Relaxed surfaces of CaPd5 (P6/mmm)

Miller indices refer to the conventional cell with roughly a = 5.3 Å, c = 4.4 Å. A slab's termination, or an adsorbate's site, needn't be the most stable one. Unless it was free, the lattice is the bulk crystal's, which may come from another functional.

A (10-10) slab (3 Ca and 15 Pd atoms), relaxed in r2SCAN with the first 6 atoms held:
18
Lattice="4.4171 0 0 0 5.2979 0 0 0 27.255" pbc="T T F"
Pd 0 2.649 12.098
Pd 2.209 1.324 12.863
Pd 2.209 3.973 12.863
Pd 0 0 13.628
Pd 2.209 0 15.157
Ca 0 2.649 15.157
Pd 0 0 7.827
Pd 2.209 1.311 8.298
Pd 2.209 3.987 8.298
Pd 0 2.649 8.951
Ca 0 0 10.614
Pd 2.209 2.649 10.573
Pd 0 0 16.596
Pd 2.209 1.326 17.485
Pd 2.209 3.972 17.485
Pd 0 2.649 18.249
Ca 0 0 19.425
Pd 2.209 2.649 19.818

A (11-21) slab (10 Ca and 50 Pd atoms), relaxed in r2SCAN:
60
Lattice="6.8978 0 0 -1.5881 13.7038 0 0 0 26.3788" pbc="T T F"
Pd 6.442 0.385 7.601
Pd 0.538 2.535 8.634
Pd 2.847 12.865 8.645
Pd 3.772 6.167 8.672
Pd -0.376 9.251 8.675
Pd 1.91 0.237 8.755
Pd 6.123 4.979 8.77
Pd 1.114 7.092 8.787
Pd 5.261 11.742 8.76
Ca 4.318 2.319 8.889
Ca 3.425 9.218 8.949
Pd 1.728 4.667 9.67
Pd 0.847 11.47 9.685
Pd 2.056 2.274 10.865
Pd -0.341 3.475 10.934
Pd 4.109 4.576 10.861
Pd 1.214 9.11 10.903
Pd 5.705 10.276 10.944
Pd 3.27 11.42 10.908
Pd 1.83 13.667 10.929
Ca 5.309 13.702 10.946
Ca -0.779 6.838 11.02
Pd 2.647 6.825 10.957
Pd 4.486 2.169 12.026
Pd 3.642 9.023 12.097
Pd 2.448 0.924 13.175
Pd 0.028 2.072 13.167
Ca 2.035 4.332 13.189
Pd 5.483 4.332 13.189
Pd 4.041 6.593 13.212
Pd 1.621 7.74 13.204
Pd -0.795 8.908 13.208
Ca 1.241 11.184 13.189
Pd 4.689 11.184 13.189
Pd 3.276 13.461 13.171
Pd -1.161 13.346 14.282
Pd -0.416 6.495 14.353
Pd 1.422 1.839 15.421
Ca 4.848 1.826 15.359
Pd 4.41 5.189 15.445
Pd 0.651 8.701 15.45
Ca 4.07 8.666 15.433
Pd 3.674 12.092 15.435
Pd -0.04 4.088 15.518
Pd 2.013 6.391 15.514
Pd -0.789 10.948 15.471
Pd 1.268 13.258 15.476
Pd 2.341 3.997 16.709
Pd 1.634 10.898 16.694
Ca -0.944 13.15 17.43
Ca -0.249 6.345 17.489
Pd 2.955 1.573 17.592
Pd 4.843 3.686 17.609
Pd 2.159 8.428 17.624
Pd 4.118 10.626 17.619
Pd 0.297 2.497 17.707
Pd 3.532 6.13 17.745
Pd -0.366 9.503 17.734
Pd 2.857 13.118 17.704
Pd 4.525 8.279 18.778

A (0001) slab (4 Ca and 20 Pd atoms), relaxed in r2SCAN with the first 12 atoms held:
24
Lattice="5.2979 0 0 -2.649 4.5881 0 0 0 30.48" pbc="T T F"
Pd 2.649 0 11.927
Pd -1.324 2.294 11.927
Pd 1.324 2.294 11.927
Ca 0 0 14.136
Pd 2.649 1.529 14.136
Pd 0 3.059 14.136
Pd 2.649 0 16.344
Pd -1.324 2.294 16.344
Pd 1.324 2.294 16.344
Ca 0 0 18.553
Pd 2.649 1.529 18.553
Pd 0 3.059 18.553
Pd 2.649 0 7.537
Pd -1.324 2.294 7.537
Pd 1.324 2.294 7.537
Ca 0 0 9.516
Pd 2.649 1.529 9.742
Pd 0 3.059 9.742
Pd 2.649 0 20.77
Pd -1.324 2.294 20.77
Pd 1.324 2.294 20.77
Ca 0 0 22.483
Pd 2.649 1.529 23.027
Pd 0 3.059 23.027

A (11-20) slab (10 Ca and 50 Pd atoms), relaxed in r2SCAN:
60
Lattice="8.8343 0 0 0 9.1763 0 0 0 28.2648" pbc="T T F"
Pd 6.626 2.044 7.674
Pd 6.626 7.133 7.674
Pd 6.626 4.588 8.795
Pd 0.009 3.12 8.9
Pd 4.408 3.12 8.9
Pd 0.009 6.057 8.9
Pd 4.408 6.057 8.9
Ca 4.674 0 8.992
Ca 8.578 0 8.992
Pd 2.209 4.588 9.012
Pd 2.209 2.21 10.049
Pd 2.209 6.966 10.049
Pd 6.626 2.348 10.245
Pd 6.626 6.828 10.245
Pd 2.209 0 11.441
Pd 6.626 0 11.522
Pd 0.009 1.541 11.494
Pd 4.409 1.541 11.494
Ca 0.004 4.588 11.472
Ca 4.413 4.588 11.472
Pd 0.009 7.635 11.494
Pd 4.409 7.635 11.494
Pd 2.209 2.314 12.757
Pd 2.209 6.862 12.757
Pd 6.626 2.28 12.856
Pd 6.626 6.896 12.856
Ca 0 0 14.132
Ca 4.417 0 14.132
Pd 0 3.058 14.132
Pd 4.417 3.058 14.132
Pd 2.209 4.588 14.114
Pd 0 6.118 14.132
Pd 4.417 6.118 14.132
Pd 6.626 4.588 14.15
Pd 2.209 2.28 15.409
Pd 2.209 6.896 15.409
Pd 6.626 2.314 15.508
Pd 6.626 6.862 15.508
Pd 2.209 0 16.742
Pd 6.626 0 16.824
Pd 4.426 1.541 16.77
Pd 8.826 1.541 16.77
Ca 4.422 4.588 16.793
Ca 8.83 4.588 16.793
Pd 4.426 7.635 16.77
Pd 8.826 7.635 16.77
Pd 2.209 2.348 18.02
Pd 2.209 6.828 18.02
Pd 6.626 2.21 18.216
Pd 6.626 6.966 18.216
Ca 0.256 0 19.273
Ca 4.161 0 19.273
Pd 6.626 4.588 19.253
Pd 4.426 3.12 19.364
Pd 8.825 3.12 19.364
Pd 4.426 6.057 19.364
Pd 8.825 6.057 19.364
Pd 2.209 4.588 19.47
Pd 2.209 2.044 20.591
Pd 2.209 7.133 20.591

A (20-21) slab (12 Ca and 60 Pd atoms), relaxed in r2SCAN:
72
Lattice="10.3011 0 0 -2.7248 10.2395 0 0 0 27.2352" pbc="T T F"
Ca 0.173 0.049 7.988
Pd 2.328 8.847 8.343
Pd 3.676 3.715 8.383
Pd 1.187 2.905 8.47
Pd 5.559 5.63 8.546
Pd 4.941 8.151 8.546
Pd -0.236 8.312 8.474
Pd 6.974 0.494 8.557
Pd 6.256 2.992 8.563
Pd 8.805 2.362 8.978
Pd 7.466 7.447 8.955
Ca 3.975 1.05 9.672
Ca 2.616 6.184 9.719
Pd 7.647 4.772 10.006
Pd 6.161 9.867 10.262
Pd -0.117 4.083 10.506
Pd -0.804 6.634 10.501
Pd 0.497 1.518 10.604
Pd 5.048 4.108 10.645
Pd -1.55 9.166 10.599
Pd 3.622 9.161 10.616
Pd 2.428 3.365 10.873
Pd 1.028 8.519 10.898
Ca 7.564 2.066 11.587
Ca 6.249 7.089 11.562
Pd 2.414 0.634 12.263
Pd 1.022 5.762 12.306
Pd 8.739 5.068 12.513
Pd 4.307 2.516 12.601
Pd 3.587 5.059 12.631
Pd 2.906 7.633 12.642
Pd 2.271 10.199 12.614
Pd 7.408 10.194 12.61
Pd 4.853 9.495 12.939
Pd 6.186 4.401 13.012
Ca 1.059 3.029 13.603
Ca -0.295 8.139 13.632
Pd 4.879 6.767 14.224
Pd 6.213 1.673 14.296
Pd 3.657 0.974 14.625
Pd 8.795 0.969 14.622
Pd 8.159 3.535 14.593
Pd 7.479 6.109 14.604
Pd 6.758 8.652 14.634
Pd 2.326 6.1 14.723
Pd -0.258 5.406 14.929
Pd 1.075 0.295 14.972
Ca 3.501 9.102 15.648
Ca 4.816 4.079 15.673
Pd -0.263 2.649 16.337
Pd -1.663 7.803 16.363
Pd 2.314 2.002 16.637
Pd 7.443 2.007 16.619
Pd 6.018 7.06 16.59
Pd 0.268 9.65 16.632
Pd 1.569 4.534 16.734
Pd 0.881 7.085 16.729
Pd 4.905 1.301 16.973
Pd 3.418 6.396 17.229
Ca 8.45 4.984 17.517
Ca 7.091 10.118 17.564
Pd 3.6 3.721 18.28
Pd 2.26 8.806 18.257
Pd 6.816 0.434 18.679
Pd 6.125 3.017 18.689
Pd 5.507 5.538 18.689
Pd 4.81 8.176 18.672
Pd 1.001 2.856 18.761
Pd -0.422 8.263 18.766
Pd 8.737 2.321 18.892
Pd 7.39 7.453 18.852
Ca 3.316 0.879 19.247

A (30-31) slab (16 Ca and 80 Pd atoms), relaxed in r2SCAN:
96
Lattice="5.2979 0 0 0 28.0465 0 0 0 26.5816" pbc="T T F"
Pd 2.649 25.997 7.587
Pd 1.296 6.849 8.293
Pd 4.002 6.849 8.293
Pd 1.356 20.933 8.26
Pd 3.942 20.933 8.26
Pd 2.649 4.554 8.444
Pd 0 18.619 8.411
Pd 2.649 23.269 8.393
Pd 0 9.148 8.54
Ca 0 27.877 8.544
Ca 2.649 14.219 8.619
Pd 2.649 2.01 8.916
Pd 0 16.045 8.854
Pd 2.649 8.893 9.411
Pd 0 22.927 9.409
Pd 1.313 11.201 9.581
Pd 3.985 11.201 9.581
Pd 1.331 25.198 9.726
Pd 3.967 25.198 9.726
Ca 0 4.388 9.838
Pd 0 13.469 9.762
Ca 2.649 18.494 9.804
Pd 2.649 27.524 9.755
Pd 2.649 6.299 10.482
Pd 0 20.371 10.457
Pd 0 17.708 11.05
Pd 1.32 1.332 11.137
Pd 3.978 1.332 11.137
Pd 2.649 3.657 11.117
Pd 2.649 12.97 11.141
Pd 1.322 15.376 11.09
Pd 3.976 15.376 11.09
Ca 2.649 22.368 11.089
Ca 0 8.315 11.161
Pd 0 26.992 11.25
Pd 2.649 10.364 11.749
Pd 0 24.355 11.816
Ca 0 12.47 12.549
Pd 0 3.168 12.641
Pd 1.329 5.488 12.62
Pd 3.968 5.488 12.62
Pd 2.649 7.837 12.6
Pd 2.649 17.193 12.588
Pd 1.322 19.514 12.572
Pd 3.976 19.514 12.572
Ca 2.649 26.512 12.602
Pd 0 21.844 12.654
Pd 0 0.598 13.327
Pd 2.649 14.597 13.255
Pd 2.649 12.027 13.94
Pd 2.649 21.398 13.928
Ca 2.649 2.725 14.033
Pd 0 7.358 13.982
Pd 1.32 9.707 13.962
Pd 3.978 9.707 13.962
Ca 0 16.729 13.979
Pd 1.327 23.727 14.01
Pd 3.971 23.727 14.01
Pd 0 26.048 13.994
Pd 0 4.831 14.833
Pd 2.649 18.887 14.765
Pd 2.649 16.25 15.332
Pd 0 2.225 15.44
Ca 2.649 6.88 15.42
Pd 1.329 13.863 15.445
Pd 3.969 13.863 15.445
Pd 0 11.538 15.465
Ca 0 20.873 15.493
Pd 2.649 25.533 15.532
Pd 1.327 27.865 15.492
Pd 3.971 27.865 15.492
Pd 0 8.896 16.1
Pd 2.649 22.87 16.124
Ca 2.649 10.807 16.743
Pd 2.649 1.726 16.82
Pd 0 15.718 16.827
Ca 0 24.748 16.778
Pd 1.318 18.043 16.856
Pd 3.98 18.043 16.856
Pd 1.336 3.994 17.001
Pd 3.962 3.994 17.001
Pd 0 6.302 17.171
Pd 2.649 20.314 17.173
Pd 0 13.185 17.665
Pd 2.649 27.197 17.728
Ca 0 0.976 17.962
Pd 2.649 6.047 18.041
Ca 2.649 15.364 18.037
Pd 0 10.641 18.138
Pd 0 19.973 18.188
Pd 2.649 24.622 18.171
Pd 1.353 8.346 18.289
Pd 3.944 8.346 18.289
Pd 1.293 22.309 18.322
Pd 4.005 22.309 18.322
Pd 0 17.245 18.995

A (21-30) slab (12 Ca and 60 Pd atoms), relaxed in r2SCAN:
72
Lattice="8.8343 0 0 0 14.017 0 0 0 25.4249" pbc="T T F"
Pd 2.243 6.709 7.804
Ca 8.775 0 7.941
Pd 8.822 10.861 8.246
Pd 4.431 10.875 8.331
Pd 6.675 2.674 8.411
Pd 2.176 2.844 8.435
Pd 2.211 9.438 8.438
Pd 6.628 9.453 8.62
Pd -0.001 7.997 8.713
Pd 4.424 8.029 8.794
Pd 2.171 11.963 9.172
Pd 6.663 12.002 9.188
Ca 0.137 5.02 9.345
Ca 4.296 4.943 9.459
Pd 4.414 1.921 9.691
Pd 2.156 0.528 9.941
Pd 0.005 2.111 9.887
Pd 6.672 0.526 10.031
Pd 6.634 7.272 10.018
Pd 4.409 13.08 10.096
Pd 2.201 7.524 10.252
Pd 0.008 12.918 10.469
Pd 6.545 2.967 11.03
Ca 0.023 9.93 10.958
Ca 4.382 10.044 11.018
Pd 2.287 2.947 11.051
Pd 4.425 6.987 11.59
Pd 8.825 6.969 11.594
Pd 2.311 12.588 11.772
Pd 6.524 12.575 11.78
Pd 2.207 5.47 11.933
Pd 6.625 5.462 11.918
Pd 8.831 3.967 12.096
Pd 4.419 4.022 12.331
Ca 4.421 0.993 12.635
Pd 6.625 8.045 12.601
Ca 0.003 1.009 12.79
Pd 2.208 7.974 12.824
Pd 0.002 11.997 13.094
Pd 4.414 12.052 13.328
Pd 6.624 10.549 13.492
Pd 2.208 10.557 13.507
Pd 2.106 3.444 13.644
Pd 6.728 3.431 13.653
Pd 0.008 9.032 13.835
Pd 4.408 9.051 13.831
Ca 8.799 5.976 14.407
Pd 2.128 13.052 14.395
Pd 6.704 13.072 14.373
Ca 4.44 6.09 14.467
Pd 4.425 3.102 14.956
Pd 6.618 8.495 15.173
Pd 8.827 2.939 15.329
Pd 2.255 1.477 15.393
Pd 2.217 8.748 15.407
Pd 6.573 1.475 15.484
Pd 4.422 13.908 15.537
Pd 8.831 0.081 15.734
Ca 8.713 11.076 15.966
Ca 4.554 10.999 16.08
Pd 2.246 4.017 16.236
Pd 6.588 4.057 16.253
Pd 0.007 7.991 16.631
Pd 4.417 8.022 16.712
Pd 2.211 6.567 16.805
Pd 6.628 6.581 16.987
Pd 6.593 13.175 16.99
Pd 2.258 13.346 17.014
Pd 0.014 5.145 17.093
Pd 4.404 5.158 17.179
Ca 4.358 2.003 17.483
Pd 6.66 9.31 17.621

A (21-31) slab (7 Ca and 35 Pd atoms), relaxed in r2SCAN with the first 14 atoms held:
42
Lattice="6.8978 0 0 -3.2751 9.6431 0 0 0 25.7814" pbc="T T F"
Pd 3.226 6.314 11.007
Pd 0.794 5.204 11.276
Pd -0.62 2.984 11.815
Ca 2.829 2.984 11.815
Pd 1.191 7.806 11.815
Pd 4.863 0.764 12.353
Pd -0.844 9.298 12.622
Pd 3.623 8.188 12.891
Pd 0.397 1.147 13.429
Ca -1.241 5.968 13.429
Pd 2.208 5.968 13.429
Pd 0.794 3.748 13.967
Pd 5.26 2.639 14.236
Pd 2.829 1.529 14.505
Pd 4.453 0.173 7.841
Pd -0.022 1.177 7.847
Pd -1.383 8.91 8.199
Pd 2.438 1.844 8.6
Pd 4.12 6.742 8.571
Ca 0.982 6.883 8.835
Pd 2.843 4.378 9.225
Pd 0.44 3.308 9.388
Pd 4.89 2.248 9.554
Pd -1.61 4.839 10.129
Pd 3.447 0.031 10.244
Ca 0.031 0.04 10.35
Pd -1.246 7.419 10.721
Pd 3.234 4.139 15.047
Pd -1.826 8.946 15.031
Ca 1.58 8.953 15.021
Pd 3.617 6.79 15.524
Pd 1.179 5.663 15.819
Pd -1.207 4.507 16.116
Ca 0.614 2.129 16.541
Pd 4.245 2.32 16.697
Pd -0.884 7.094 16.747
Pd 2.917 0.059 17.11
Pd -2.895 8.702 17.422
Pd 1.59 7.59 17.635
Ca 3.494 5.252 17.876
Pd 5.285 0.5 18.19
Pd 0.329 5.19 18.241

A (10-13) slab (16 Ca and 80 Pd atoms), relaxed in r2SCAN with the first 34 atoms held:
96
Lattice="5.2979 0 0 0 28.9116 0 0 0 26.2357" pbc="T T F"
Pd 2.649 2.806 11.249
Pd 0 17.262 11.249
Ca 0 1.35 11.716
Pd 1.324 8.578 11.716
Pd 3.973 8.578 11.716
Ca 2.649 15.806 11.716
Pd 1.324 23.033 11.716
Pd 3.973 23.033 11.716
Pd 0 14.349 12.183
Pd 2.649 28.805 12.183
Pd 0 6.393 12.417
Pd 2.649 20.849 12.417
Pd 2.649 12.893 12.651
Pd 0 27.349 12.651
Pd 1.324 4.209 13.118
Pd 3.973 4.209 13.118
Ca 0 11.437 13.118
Pd 1.324 18.665 13.118
Pd 3.973 18.665 13.118
Ca 2.649 25.893 13.118
Pd 2.649 9.981 13.585
Pd 0 24.436 13.585
Pd 2.649 2.025 13.819
Pd 0 16.48 13.819
Pd 0 8.524 14.052
Pd 2.649 22.98 14.052
Ca 2.649 7.068 14.52
Pd 1.324 14.296 14.52
Pd 3.973 14.296 14.52
Ca 0 21.524 14.52
Pd 1.324 28.752 14.52
Pd 3.973 28.752 14.52
Pd 0 5.612 14.987
Pd 2.649 20.068 14.987
Pd 2.649 27.21 8.01
Ca 0 0.22 8.107
Pd 0 12.755 8.083
Pd 0 26.24 8.296
Pd 2.649 11.871 8.351
Pd 1.344 5.465 8.453
Pd 3.954 5.465 8.453
Pd 1.302 19.878 8.476
Pd 3.993 19.875 8.478
Pd 1.323 2.87 8.887
Pd 3.975 2.87 8.887
Pd 1.334 17.3 8.911
Pd 3.959 17.297 8.912
Ca 0 10.178 9.332
Ca 2.65 24.613 9.331
Pd 2.649 8.071 9.362
Pd 0 22.572 9.365
Pd 2.649 0.681 9.515
Pd 0 15.132 9.565
Pd 0 7.256 9.789
Pd 2.649 21.697 9.786
Pd 1.323 27.424 10.336
Pd 3.975 27.424 10.336
Pd 1.324 12.954 10.372
Pd 3.975 12.954 10.372
Pd 0 4.342 10.711
Pd 2.648 18.78 10.734
Pd 2.649 10.686 10.842
Pd 0 25.159 10.853
Ca 2.649 5.794 10.974
Ca 5.297 20.259 10.969
Ca 0 2.624 15.261
Ca 2.648 17.07 15.266
Pd 2.649 12.171 15.382
Pd 0 26.643 15.394
Pd 2.649 4.076 15.525
Pd 5.297 18.549 15.502
Pd 1.326 9.905 15.9
Pd 3.972 9.905 15.9
Pd 1.326 24.375 15.864
Pd 3.973 24.375 15.864
Pd 2.649 1.162 16.446
Pd 0 15.632 16.449
Pd 0 7.737 16.721
Pd 2.649 22.198 16.671
Pd 0 0.347 16.874
Ca 0.001 12.717 16.905
Pd 2.649 14.757 16.87
Ca 2.649 27.151 16.904
Pd 1.326 5.548 17.349
Pd 3.972 5.548 17.349
Pd 1.31 20.033 17.324
Pd 3.983 20.029 17.325
Pd 1.305 2.953 17.783
Pd 3.993 2.953 17.783
Pd 1.344 17.455 17.758
Pd 3.951 17.451 17.76
Pd 2.649 11.089 17.94
Pd 0 25.458 17.885
Ca 2.649 8.198 18.129
Pd 0 10.12 18.226
Pd 2.649 24.575 18.153
